Relaxed point defects in ZnWO4 (P2/c)

Each is one defect in a periodic cell, named by the atoms that it adds and removes. Nearby atoms may have rearranged, and its site needn't be the most stable one. Unless it was free, the lattice is the bulk crystal's, which may come from another functional.

Zn in place of one O atom (O63W16Zn17, charge -2), loosely relaxed in r2SCAN:
96
Lattice="9.3495 -5.7251 0.0041 -9.3495 -5.7251 -0.0041 0.1003 -5.7251 -9.8241" pbc="T T T"
Zn 0.348 -14.665 -9.798
O -3.223 -9.185 -9.513
O 1.426 -9.219 -9.503
O 6.026 -9.179 -9.497
O 1.152 -12.276 -9.379
O 6.016 -12.128 -9.362
O -3.448 -12.149 -9.343
O 1.219 -6.486 -9.307
W 2.439 -13.537 -8.795
Zn 0.159 -10.556 -8.613
Zn 4.648 -10.588 -8.576
Zn -4.578 -10.427 -8.58
W -2.244 -7.588 -8.611
W 2.45 -7.58 -8.576
W -2.347 -13.292 -8.53
Zn 0.077 -5.003 -8.367
O 3.669 -12.256 -7.963
O -5.735 -12.188 -7.817
O -1.099 -12.216 -7.824
O -1.045 -6.522 -7.762
O -1.318 -14.946 -7.68
O -5.955 -9.258 -7.715
O -1.203 -9.26 -7.684
O 3.426 -9.213 -7.692
O -3.272 -8.023 -7.08
O 1.384 -8.028 -7.051
O 1.418 -13.773 -7.018
O 6 -7.967 -7.005
O -3.44 -10.756 -6.898
O 1.213 -10.791 -6.879
O 5.858 -10.753 -6.882
O 1.213 -5.092 -6.776
Zn -4.714 -6.789 -6.257
Zn 0.14 -12.52 -6.166
W -2.229 -9.657 -6.146
W 7.038 -9.657 -6.113
W -6.992 -9.574 -6.121
W 2.383 -9.647 -6.138
Zn 0.108 -6.837 -6.053
Zn 4.68 -6.68 -6.083
O -1.065 -10.751 -5.352
O -5.722 -10.69 -5.424
O 3.593 -10.747 -5.4
O -1.111 -5.039 -5.383
O 3.402 -7.989 -5.257
O -5.925 -7.974 -5.178
O -1.283 -8.002 -5.227
O 8.096 -7.995 -5.247
O -3.298 -9.191 -4.605
O 1.357 -9.187 -4.616
O 6.041 -9.184 -4.571
O -7.991 -9.162 -4.549
O -3.523 -6.436 -4.483
O 1.18 -12.134 -4.426
O 1.19 -6.45 -4.411
O 5.899 -6.428 -4.448
Zn -4.692 -10.355 -3.742
Zn 4.666 -10.383 -3.674
W 2.437 -7.55 -3.66
W -6.965 -7.497 -3.665
W -2.355 -7.539 -3.71
W 7.098 -7.523 -3.701
Zn 0.056 -4.713 -3.734
Zn 0.118 -10.379 -3.584
O -1.154 -6.42 -2.968
O 3.582 -6.328 -3.016
O -1.084 -12.13 -2.932
O -5.782 -6.355 -2.94
O -5.959 -9.125 -2.765
O 3.429 -9.092 -2.818
O -1.253 -3.456 -2.798
O -1.337 -9.168 -2.749
O 6.076 -7.959 -2.155
O 1.325 -7.919 -2.168
O -3.394 -7.947 -2.15
O 1.356 -2.206 -2.113
O -3.489 -4.978 -1.994
O 1.152 -4.961 -2.019
O 5.769 -5.005 -2.032
O 1.146 -10.612 -1.872
W -2.434 -9.595 -1.252
Zn 0.041 -6.569 -1.323
Zn 4.778 -6.648 -1.32
W -2.288 -3.868 -1.254
Zn -4.723 -6.631 -1.216
W 2.346 -3.865 -1.233
Zn 0.087 -0.886 -1.236
W 2.453 -9.436 -1.067
O -1.223 -10.697 -0.494
O 3.542 -7.839 -0.497
O -1.123 -5.006 -0.492
O 3.538 -4.987 -0.524
O -5.776 -5.025 -0.392
O -1.355 -7.96 -0.331
O -1.274 -2.244 -0.327
O 3.362 -2.247 -0.308

Zn in place of one O atom (O63W16Zn17, charge +3, atomic moments summing to 0.8 μB), loosely relaxed in r2SCAN:
96
Lattice="9.3495 -5.7251 0.0041 -9.3495 -5.7251 -0.0041 0.1003 -5.7251 -9.8241" pbc="T T T"
O -3.289 -9.189 -9.49
O 1.429 -9.178 -9.509
O 6.067 -9.201 -9.488
O 1.293 -12.32 -9.407
O -3.371 -12.2 -9.345
O 5.862 -12.156 -9.33
O 1.215 -6.381 -9.328
Zn 4.74 -10.41 -8.554
W -2.323 -7.572 -8.575
W 2.413 -7.525 -8.589
W -2.174 -13.25 -8.537
W 2.526 -13.235 -8.501
Zn 9.246 -10.661 -8.465
Zn -4.548 -10.464 -8.534
Zn 0.085 -10.305 -8.526
O -5.728 -12.168 -7.844
O -1.005 -12.112 -7.831
O 3.644 -12.077 -7.799
O -5.994 -9.21 -7.772
O -1.13 -6.487 -7.767
O -1.222 -14.922 -7.693
O 3.439 -9.169 -7.675
O -1.287 -9.183 -7.65
O 1.39 -13.701 -7.087
O 1.384 -7.989 -7.063
O -3.333 -8.021 -7.014
O 6.127 -7.965 -7.029
O -3.471 -10.783 -6.866
O 1.24 -10.745 -6.9
O 5.9 -10.736 -6.863
O 1.182 -5.007 -6.906
Zn 0.085 -12.458 -6.114
W -2.292 -9.663 -6.116
W -6.984 -9.635 -6.136
W 2.432 -9.634 -6.137
W 7.089 -9.628 -6.112
Zn -4.568 -6.759 -6.074
Zn 0.065 -6.791 -6.123
Zn 4.762 -6.77 -6.139
O -1.076 -10.758 -5.39
O -5.775 -10.741 -5.428
O 3.62 -10.742 -5.391
O -1.074 -5.023 -5.376
O -5.942 -7.985 -5.251
O 3.393 -7.949 -5.265
O -1.237 -8.014 -5.195
O 8.11 -7.976 -5.202
O -7.976 -9.167 -4.614
O 1.403 -9.186 -4.573
O 6.072 -9.18 -4.583
O -3.274 -9.216 -4.544
O 1.181 -6.374 -4.452
O 1.221 -12.133 -4.419
O -3.438 -6.465 -4.388
O 5.873 -6.435 -4.415
Zn 0.066 -10.485 -3.726
Zn 4.848 -10.508 -3.73
Zn -4.679 -10.442 -3.737
W -2.228 -7.582 -3.677
W -6.934 -7.523 -3.679
W 2.357 -7.505 -3.749
W 7.077 -7.529 -3.666
Zn 0.034 -4.629 -3.699
O -1.084 -12.141 -2.903
O 3.556 -9.184 -2.869
O -1.082 -6.461 -2.893
O -5.751 -6.406 -2.916
O 3.558 -6.444 -2.942
O -5.941 -9.177 -2.777
O -1.24 -9.221 -2.692
O -1.286 -3.45 -2.746
O 1.407 -7.979 -2.157
O -3.309 -8.049 -2.099
O 6.029 -7.982 -2.113
O 1.373 -2.23 -2.148
O 5.766 -5.096 -1.993
O 1.171 -4.958 -2.007
O 1.248 -10.66 -1.918
O -3.47 -5.044 -1.949
W 2.697 -9.667 -1.346
W -2.531 -9.646 -1.228
Zn -4.623 -6.79 -1.201
Zn 4.669 -6.76 -1.239
Zn 0.007 -6.421 -1.199
W -2.333 -3.874 -1.214
W 2.384 -3.879 -1.221
Zn 0.019 -1.082 -1.209
Zn 0.147 -9.114 -1.086
O -1.141 -10.654 -0.473
O 3.526 -5.043 -0.471
O -5.712 -5.106 -0.407
O -1.114 -4.937 -0.407
O 3.323 -8.116 -0.29
O -1.229 -7.969 -0.29
O 3.357 -2.259 -0.309
O -1.346 -2.229 -0.268

Zn in place of one O atom (O63W16Zn17, charge +1, atomic moments summing to 0.9 μB), loosely relaxed in r2SCAN:
96
Lattice="9.3495 -5.7251 0.0041 -9.3495 -5.7251 -0.0041 0.1003 -5.7251 -9.8241" pbc="T T T"
Zn 0.514 -14.632 -9.819
O -3.238 -14.891 -9.515
O -3.252 -9.202 -9.5
O 1.434 -9.22 -9.511
O 1.27 -12.285 -9.389
O -3.406 -12.166 -9.364
O 5.913 -12.156 -9.337
O 1.218 -6.473 -9.343
W -2.273 -13.277 -8.553
W 2.559 -13.256 -8.567
Zn -4.572 -10.441 -8.571
Zn 0.088 -10.417 -8.578
Zn 4.79 -10.394 -8.596
W -2.297 -7.593 -8.594
W 2.44 -7.559 -8.589
Zn -0.01 -5.015 -8.43
O -1.039 -12.175 -7.861
O -5.732 -12.16 -7.845
O 3.679 -12.099 -7.82
O -1.091 -6.521 -7.769
O -1.249 -14.928 -7.682
O -5.95 -9.191 -7.744
O -1.258 -9.223 -7.668
O 3.443 -9.19 -7.685
O 1.428 -13.703 -7.078
O -3.32 -8.021 -7.052
O 1.392 -8.006 -7.062
O 6.064 -7.954 -7.035
O -3.465 -10.771 -6.89
O 1.229 -10.761 -6.908
O 5.893 -10.727 -6.882
O 1.223 -5.038 -6.852
Zn 0.087 -12.479 -6.143
W -2.273 -9.664 -6.128
W -6.967 -9.607 -6.134
W 2.407 -9.637 -6.141
W 7.091 -9.634 -6.117
Zn 0.072 -6.838 -6.092
Zn -4.577 -6.744 -6.105
Zn 4.714 -6.719 -6.118
O -1.081 -10.773 -5.384
O -5.742 -10.712 -5.416
O 3.601 -10.74 -5.389
O -1.075 -5.034 -5.392
O 3.398 -7.969 -5.257
O -5.93 -7.966 -5.222
O -1.277 -8.016 -5.223
O 8.092 -7.982 -5.228
O -7.983 -9.159 -4.606
O -3.302 -9.198 -4.588
O 1.373 -9.181 -4.607
O 6.061 -9.182 -4.582
O 1.2 -12.138 -4.43
O -3.478 -6.428 -4.426
O 1.185 -6.4 -4.445
O 5.87 -6.427 -4.426
Zn -4.652 -10.41 -3.707
Zn 0.055 -10.427 -3.681
Zn 4.765 -10.443 -3.705
W -2.296 -7.558 -3.686
W -6.953 -7.515 -3.677
W 2.387 -7.511 -3.712
W 7.059 -7.536 -3.682
Zn 0.047 -4.662 -3.718
O -1.109 -6.426 -2.961
O 3.576 -6.403 -2.952
O -1.099 -12.156 -2.925
O 3.459 -9.149 -2.857
O -5.771 -6.396 -2.919
O -5.95 -9.166 -2.776
O -1.287 -9.197 -2.766
O -1.277 -3.467 -2.771
O 1.37 -7.97 -2.171
O -3.328 -7.992 -2.136
O 6.034 -7.988 -2.131
O 1.363 -2.243 -2.138
O 1.181 -10.713 -1.966
O -3.496 -5.018 -1.966
O 1.179 -4.988 -2.013
O 5.804 -5.048 -1.982
W 2.492 -9.656 -1.329
W -2.367 -9.64 -1.262
Zn 4.708 -6.732 -1.255
Zn 0.037 -6.559 -1.322
Zn -4.655 -6.746 -1.225
W -2.306 -3.895 -1.235
W 2.376 -3.892 -1.227
Zn 0.02 -1.035 -1.234
O -1.141 -10.731 -0.485
O -1.108 -5.007 -0.472
O 3.547 -5.029 -0.476
O -5.79 -5.035 -0.395
O -1.241 -7.987 -0.323
O 3.393 -8.031 -0.313
O -1.322 -2.261 -0.3
O 3.371 -2.268 -0.314

Zn in place of one O atom (O63W16Zn17, charge -1, atomic moments summing to 0.9 μB), loosely relaxed in r2SCAN:
96
Lattice="9.3495 -5.7251 0.0041 -9.3495 -5.7251 -0.0041 0.1003 -5.7251 -9.8241" pbc="T T T"
Zn 0.378 -14.69 -9.796
O -3.305 -14.901 -9.505
O -3.229 -9.192 -9.51
O 1.42 -9.22 -9.503
O 1.181 -12.292 -9.382
O 6.004 -12.123 -9.356
O -3.441 -12.157 -9.349
O 1.218 -6.475 -9.315
W 2.458 -13.473 -8.759
Zn 4.675 -10.552 -8.582
Zn 0.129 -10.527 -8.606
Zn -4.558 -10.433 -8.561
W -2.26 -7.591 -8.608
W 2.442 -7.574 -8.578
W -2.333 -13.293 -8.534
Zn 0.044 -5.015 -8.363
O 3.673 -12.245 -7.95
O -5.736 -12.179 -7.829
O -1.088 -12.208 -7.836
O -1.059 -6.53 -7.756
O -1.306 -14.942 -7.682
O -5.974 -9.261 -7.747
O -1.218 -9.254 -7.677
O 3.424 -9.21 -7.692
O -3.291 -8.028 -7.078
O 1.382 -8.02 -7.051
O 1.428 -13.746 -7.013
O 6.012 -7.96 -7.011
O -3.444 -10.764 -6.89
O 1.212 -10.781 -6.894
O 5.859 -10.745 -6.883
O 1.208 -5.081 -6.781
Zn 0.125 -12.508 -6.155
Zn -4.686 -6.776 -6.231
W -2.238 -9.659 -6.138
W 7.043 -9.65 -6.114
W -7.003 -9.57 -6.126
W 2.381 -9.643 -6.14
Zn 0.095 -6.84 -6.056
Zn 4.68 -6.682 -6.089
O -1.067 -10.757 -5.356
O -5.731 -10.682 -5.429
O 3.587 -10.745 -5.401
O -1.11 -5.035 -5.385
O 3.394 -7.98 -5.255
O -5.924 -7.968 -5.186
O -1.287 -8.004 -5.227
O 8.092 -7.993 -5.243
O -7.992 -9.16 -4.559
O -3.301 -9.191 -4.6
O 1.355 -9.185 -4.614
O 6.041 -9.181 -4.573
O -3.523 -6.433 -4.474
O 1.19 -12.137 -4.424
O 1.177 -6.437 -4.413
O 5.889 -6.425 -4.442
Zn -4.689 -10.36 -3.74
Zn 4.681 -10.393 -3.688
W -6.955 -7.498 -3.665
W -2.35 -7.54 -3.708
W 2.417 -7.535 -3.67
W 7.088 -7.522 -3.699
Zn 0.047 -4.697 -3.729
Zn 0.098 -10.386 -3.602
O -1.154 -6.418 -2.969
O 3.575 -6.341 -3.008
O -1.085 -12.135 -2.932
O -5.783 -6.357 -2.925
O -1.33 -9.167 -2.755
O -5.963 -9.132 -2.766
O 3.427 -9.101 -2.827
O -1.262 -3.462 -2.791
O 6.071 -7.967 -2.15
O 1.335 -7.913 -2.153
O -3.383 -7.956 -2.148
O 1.356 -2.208 -2.116
O -3.498 -4.985 -1.985
O 1.154 -4.968 -2.014
O 5.772 -5.012 -2.023
O 1.166 -10.609 -1.898
W -2.423 -9.603 -1.258
Zn 4.774 -6.661 -1.313
Zn 0.028 -6.571 -1.33
W -2.295 -3.874 -1.252
Zn -4.702 -6.665 -1.216
W 2.345 -3.868 -1.231
Zn 0.071 -0.91 -1.237
W 2.485 -9.48 -1.128
O -1.198 -10.7 -0.507
O 3.549 -7.872 -0.47
O -1.123 -5.01 -0.488
O 3.535 -4.988 -0.514
O -5.775 -5.013 -0.387
O -1.325 -7.968 -0.328
O -1.288 -2.251 -0.32
O 3.357 -2.245 -0.31

Zn in place of one W atom (O64W15Zn17, charge -4), loosely relaxed in r2SCAN:
96
Lattice="9.3495 -5.7251 0.0041 -9.3495 -5.7251 -0.0041 0.1003 -5.7251 -9.8241" pbc="T T T"
O 1.31 -15.053 -9.532
O 1.086 -11.969 -9.475
O 6.039 -9.257 -9.478
O -3.242 -9.192 -9.524
O 1.416 -9.141 -9.499
O -3.463 -12.179 -9.357
O 5.977 -12.208 -9.388
O 1.225 -6.427 -9.341
W -2.294 -13.305 -8.576
Zn 2.428 -12.942 -8.595
Zn 0.14 -10.525 -8.637
Zn 4.713 -10.524 -8.555
Zn -4.557 -10.445 -8.647
W -2.205 -7.58 -8.621
W 2.426 -7.533 -8.596
Zn 0.058 -16.172 -8.549
O -5.722 -12.152 -7.857
O -1.125 -12.207 -7.805
O -1.034 -6.454 -7.841
O -1.254 -14.916 -7.673
O 3.766 -11.966 -7.717
O -5.808 -9.324 -7.665
O -1.187 -9.257 -7.715
O 3.437 -9.14 -7.693
O -3.206 -8.026 -7.063
O 1.388 -7.986 -7.067
O 6.027 -7.994 -7.022
O 1.421 -13.762 -6.923
O -3.412 -10.771 -6.888
O 1.211 -10.768 -6.856
O 5.977 -10.754 -6.854
O 1.201 -5.058 -6.879
W -6.957 -9.53 -6.291
Zn 0.145 -12.509 -6.167
W -2.227 -9.649 -6.15
W 2.427 -9.649 -6.171
Zn -4.645 -6.821 -6.201
W 7.081 -9.611 -6.098
Zn 0.118 -6.731 -6.115
Zn 4.655 -6.641 -6.105
O -5.79 -10.704 -5.366
O -1.041 -10.742 -5.366
O 3.603 -10.683 -5.327
O 3.404 -7.97 -5.258
O -1.069 -4.996 -5.348
O -1.262 -13.672 -5.221
O -5.888 -8.014 -5.184
O -1.243 -7.989 -5.228
O 1.35 -9.174 -4.668
O -3.276 -9.221 -4.609
O 6.04 -9.18 -4.569
O -7.935 -9.183 -4.531
O -3.478 -6.472 -4.472
O 1.199 -12.158 -4.421
O 1.168 -6.468 -4.411
O 5.866 -6.416 -4.445
Zn -4.728 -10.401 -3.722
Zn 0.131 -10.401 -3.65
W -6.989 -7.596 -3.697
W -2.299 -7.567 -3.686
W 2.391 -7.596 -3.674
W 7.05 -7.519 -3.682
Zn 0.11 -4.698 -3.722
Zn 4.643 -10.421 -3.646
O -5.766 -6.468 -2.961
O -1.115 -12.142 -2.923
O -1.12 -6.472 -2.901
O 3.553 -6.434 -2.947
O -1.321 -9.221 -2.764
O 3.337 -9.183 -2.842
O -1.287 -3.455 -2.8
O -5.946 -9.174 -2.704
O 1.288 -8.014 -2.188
O -3.355 -7.989 -2.145
O 6.012 -7.948 -2.148
O 1.347 -2.245 -2.11
O 1.192 -10.705 -2.006
O -3.529 -4.996 -2.025
O 1.149 -4.958 -2.041
O 5.792 -5.016 -2.001
Zn -4.715 -6.73 -1.257
W -2.328 -3.887 -1.27
Zn 0.097 -0.916 -1.263
W -2.37 -9.649 -1.223
Zn 0.047 -6.821 -1.171
Zn 4.606 -6.784 -1.2
W 2.326 -3.924 -1.197
W 2.359 -9.53 -1.081
O -1.186 -10.772 -0.485
O -5.799 -5.057 -0.493
O -1.224 -5.03 -0.515
O 3.54 -5.043 -0.51
O 3.331 -8.038 -0.445
O -1.392 -8.026 -0.31
O -1.276 -2.27 -0.347
O 3.364 -2.261 -0.301

Zn in place of one W atom (O64W15Zn17, charge -3, atomic moments summing to 0.8 μB), relaxed in r2SCAN:
96
Lattice="9.3495 -5.7251 0.0041 -9.3495 -5.7251 -0.0041 0.1003 -5.7251 -9.8241" pbc="T T T"
O 1.312 -15.048 -9.539
O 1.074 -12.022 -9.451
O -3.241 -9.191 -9.525
O 1.418 -9.167 -9.501
O 6.048 -9.244 -9.48
O -3.46 -12.173 -9.355
O 5.958 -12.201 -9.374
O 1.229 -6.439 -9.343
Zn 0.059 -16.169 -8.552
W -2.291 -13.299 -8.575
Zn 2.427 -13.017 -8.598
Zn 0.122 -10.503 -8.631
Zn 4.731 -10.501 -8.561
Zn -4.557 -10.443 -8.644
W -2.207 -7.574 -8.622
W 2.426 -7.542 -8.596
O -5.726 -12.164 -7.854
O -1.107 -12.201 -7.818
O -1.038 -6.448 -7.842
O -1.256 -14.915 -7.672
O 3.778 -12.02 -7.74
O -5.81 -9.322 -7.659
O -1.195 -9.243 -7.712
O 3.435 -9.167 -7.691
O -3.213 -8.022 -7.062
O 1.388 -7.988 -7.062
O 1.442 -13.738 -6.96
O 6.03 -7.986 -7.026
O -3.416 -10.772 -6.887
O 1.23 -10.768 -6.879
O 5.955 -10.747 -6.857
O 1.2 -5.051 -6.88
W -6.951 -9.544 -6.277
Zn 0.144 -12.521 -6.167
W 2.412 -9.635 -6.156
Zn -4.61 -6.823 -6.17
W -2.232 -9.65 -6.148
W 7.081 -9.613 -6.101
Zn 0.107 -6.727 -6.116
Zn 4.662 -6.652 -6.106
O -5.792 -10.706 -5.366
O -1.038 -10.743 -5.377
O 3.605 -10.7 -5.361
O -1.074 -4.999 -5.351
O -1.265 -13.677 -5.225
O -5.889 -8.004 -5.191
O -1.245 -7.988 -5.226
O 3.402 -7.97 -5.248
O -7.947 -9.172 -4.552
O -3.279 -9.218 -4.608
O 1.351 -9.176 -4.65
O 6.039 -9.179 -4.572
O -3.477 -6.462 -4.464
O 1.2 -12.149 -4.429
O 1.169 -6.457 -4.41
O 5.863 -6.416 -4.44
Zn -4.712 -10.407 -3.72
Zn 0.114 -10.407 -3.653
Zn 4.646 -10.411 -3.656
W -6.986 -7.58 -3.704
W -2.299 -7.566 -3.686
W 2.387 -7.579 -3.668
W 7.05 -7.52 -3.682
Zn 0.106 -4.687 -3.712
O -5.767 -6.457 -2.963
O -1.111 -12.141 -2.928
O -1.12 -6.463 -2.908
O 3.551 -6.424 -2.939
O -1.318 -9.218 -2.765
O 3.35 -9.171 -2.82
O -1.286 -3.454 -2.796
O -5.948 -9.176 -2.722
O 1.291 -8.005 -2.182
O -3.352 -7.988 -2.146
O 6.016 -7.952 -2.144
O 1.35 -2.245 -2.119
O 1.195 -10.706 -2.006
O -3.524 -4.999 -2.021
O 1.147 -4.975 -2.008
O 5.79 -5.017 -1.99
Zn -4.704 -6.727 -1.256
W -2.329 -3.889 -1.268
Zn 0.089 -0.928 -1.262
W -2.365 -9.65 -1.225
Zn 0.014 -6.822 -1.201
Zn 4.608 -6.795 -1.201
W 2.34 -3.91 -1.212
W 2.353 -9.545 -1.096
O -1.181 -10.772 -0.485
O -5.799 -5.051 -0.492
O -1.203 -5.023 -0.511
O 3.521 -5.044 -0.488
O 3.309 -8.012 -0.408
O -1.385 -8.022 -0.31
O -1.279 -2.262 -0.342
O 3.363 -2.263 -0.306

W in place of one O atom (O63W17Zn16, charge +2), loosely relaxed in r2SCAN:
96
Lattice="9.3495 -5.7251 0.0041 -9.3495 -5.7251 -0.0041 0.1003 -5.7251 -9.8241" pbc="T T T"
O 1.436 -14.88 -9.566
O -3.261 -9.212 -9.519
O 1.439 -9.201 -9.533
O 6.12 -9.209 -9.46
O 1.229 -12.131 -9.383
O 1.274 -6.478 -9.38
O -3.446 -12.16 -9.326
O 5.907 -12.165 -9.336
W 2.437 -13.26 -8.688
Zn 4.732 -10.468 -8.658
W -2.245 -13.286 -8.632
Zn -4.549 -10.481 -8.646
Zn 0.092 -10.393 -8.642
W -2.254 -7.565 -8.604
W 2.474 -7.587 -8.604
Zn -8.905 -10.605 -8.53
O -5.747 -12.142 -7.86
O -1.095 -12.185 -7.824
O 3.595 -12.194 -7.839
O -5.877 -9.23 -7.815
O -1.078 -6.492 -7.806
O -1.263 -9.227 -7.685
O 3.444 -9.207 -7.701
O -1.269 -14.885 -7.595
O 1.341 -13.649 -7.091
O -3.305 -8.02 -7.055
O 1.406 -7.97 -7.078
O 5.994 -8.025 -7.025
O -3.471 -10.773 -6.867
O 5.781 -10.823 -6.911
O 1.192 -10.707 -6.929
W -9.092 -9.422 -6.268
W -6.65 -9.56 -6.151
Zn -4.609 -6.771 -6.151
Zn 0.066 -6.786 -6.151
Zn 0.027 -12.205 -6.127
W -2.304 -9.62 -6.146
W 2.397 -9.624 -6.143
W 6.762 -9.585 -6.127
Zn 4.726 -6.731 -6.113
O -5.778 -10.907 -5.364
O 3.554 -10.763 -5.395
O -1.138 -4.926 -5.422
O -1.103 -10.706 -5.343
O 3.39 -7.994 -5.253
O -5.939 -7.982 -5.223
O -1.303 -7.982 -5.212
O 8.121 -8.033 -5.221
O -3.345 -9.196 -4.586
O 1.356 -9.176 -4.622
O 5.909 -9.186 -4.571
O -8.016 -9.147 -4.647
O 1.189 -12.158 -4.446
O 5.908 -6.473 -4.423
O -3.509 -6.421 -4.427
O 1.131 -6.421 -4.439
Zn -4.613 -10.453 -3.652
Zn 0.032 -10.35 -3.661
W -2.351 -7.569 -3.674
W 2.371 -7.521 -3.71
Zn 4.635 -10.476 -3.642
W -7.001 -7.517 -3.632
W 7.104 -7.546 -3.638
Zn -0.047 -4.868 -3.546
O 3.568 -6.422 -2.955
O -1.083 -12.144 -2.912
O -1.147 -6.473 -2.901
O -5.797 -6.412 -2.93
O -6.006 -9.192 -2.822
O 3.375 -9.165 -2.811
O -1.311 -3.5 -2.807
O -1.31 -9.199 -2.742
O 1.338 -7.984 -2.179
O -3.354 -8.018 -2.122
O 6.053 -7.986 -2.127
O 1.328 -2.25 -2.135
O 1.165 -10.751 -2.009
O -3.526 -5.037 -1.975
O 1.166 -5.034 -1.974
O 5.862 -5.057 -1.946
W 2.355 -9.629 -1.272
Zn 4.719 -6.758 -1.256
W -2.294 -9.674 -1.196
Zn -4.647 -6.772 -1.23
Zn 0.031 -6.789 -1.23
W -2.34 -3.927 -1.225
W 2.362 -3.925 -1.239
Zn -0.003 -1.01 -1.197
O -5.81 -5.018 -0.524
O -1.14 -5.033 -0.487
O 3.548 -5.043 -0.509
O -1.093 -10.735 -0.42
O 3.364 -7.941 -0.382
O -1.322 -7.971 -0.307
O -1.317 -2.277 -0.316
O 3.388 -2.288 -0.34

W in place of one O atom (O63W17Zn16, charge +4, atomic moments summing to 1.8 μB), loosely relaxed in r2SCAN:
96
Lattice="9.3495 -5.7251 0.0041 -9.3495 -5.7251 -0.0041 0.1003 -5.7251 -9.8241" pbc="T T T"
O -3.21 -14.937 -9.462
O 1.423 -14.9 -9.509
O -3.256 -9.195 -9.51
O 1.436 -9.176 -9.523
O 1.222 -12.104 -9.384
O -3.42 -12.17 -9.344
O 5.905 -12.165 -9.325
O 1.259 -6.417 -9.329
Zn 0.137 -16.282 -8.739
W -2.209 -13.282 -8.672
W 2.406 -13.246 -8.717
Zn -4.52 -10.498 -8.662
Zn 4.715 -10.441 -8.674
Zn 0.082 -10.346 -8.628
W -2.249 -7.55 -8.591
W 2.463 -7.548 -8.602
O -1.082 -12.196 -7.826
O 3.567 -12.225 -7.833
O -5.721 -12.143 -7.84
O -5.884 -9.247 -7.77
O -1.037 -6.453 -7.817
O -1.268 -9.201 -7.658
O 3.457 -9.191 -7.692
O -1.164 -14.944 -7.638
O 1.31 -13.652 -7.086
O 1.419 -7.97 -7.071
O 6.072 -8.066 -7.037
O -3.305 -8.003 -7.049
O -3.483 -10.784 -6.882
O 5.801 -10.818 -6.939
O 1.203 -10.697 -6.934
W -9.066 -9.358 -6.24
Zn -4.598 -6.731 -6.16
Zn 0.024 -12.141 -6.12
W -2.332 -9.63 -6.137
W 2.42 -9.625 -6.146
W 6.767 -9.593 -6.141
W -6.476 -9.509 -6.081
Zn 0.015 -6.98 -6.127
Zn 4.747 -6.777 -6.127
O -1.056 -4.918 -5.502
O 3.574 -10.767 -5.394
O -5.726 -10.91 -5.337
O -1.123 -10.699 -5.333
O 8.169 -8.052 -5.243
O -1.341 -8.007 -5.191
O 3.406 -8.001 -5.236
O -5.903 -7.941 -5.194
O -7.957 -9.163 -4.657
O 5.965 -9.259 -4.575
O -3.382 -9.202 -4.586
O 1.357 -9.175 -4.626
O 5.934 -6.532 -4.46
O 1.141 -6.415 -4.49
O 1.196 -12.167 -4.444
O -3.517 -6.407 -4.428
Zn 0.031 -10.328 -3.654
W -2.382 -7.568 -3.665
W 2.353 -7.527 -3.713
Zn -4.616 -10.471 -3.61
Zn 4.621 -10.485 -3.619
W 7.132 -7.56 -3.627
W -7.013 -7.501 -3.583
Zn -0.06 -4.899 -3.549
O 3.558 -6.436 -2.957
O -1.075 -12.132 -2.933
O -1.165 -6.475 -2.914
O -5.812 -6.393 -2.895
O -6.017 -9.178 -2.81
O -1.34 -9.199 -2.757
O 3.361 -9.177 -2.792
O -1.3 -3.507 -2.809
O 1.328 -7.985 -2.177
O -3.38 -8.021 -2.11
O 6.068 -7.975 -2.135
O 1.305 -2.24 -2.119
O 1.147 -10.753 -1.985
O 5.827 -5.071 -1.956
O -3.526 -5.029 -1.959
O 1.162 -5.026 -1.979
W 2.345 -9.638 -1.265
Zn 0.025 -6.763 -1.252
Zn 4.716 -6.768 -1.253
W -2.345 -9.665 -1.237
Zn -4.666 -6.761 -1.213
W -2.335 -3.923 -1.215
W 2.352 -3.921 -1.222
Zn -0.013 -1.034 -1.195
O -1.146 -10.772 -0.499
O -5.816 -5.006 -0.501
O -1.139 -5.032 -0.477
O 3.535 -5.048 -0.502
O 3.341 -7.942 -0.374
O -1.294 -7.986 -0.33
O -1.317 -2.275 -0.3
O 3.37 -2.272 -0.33
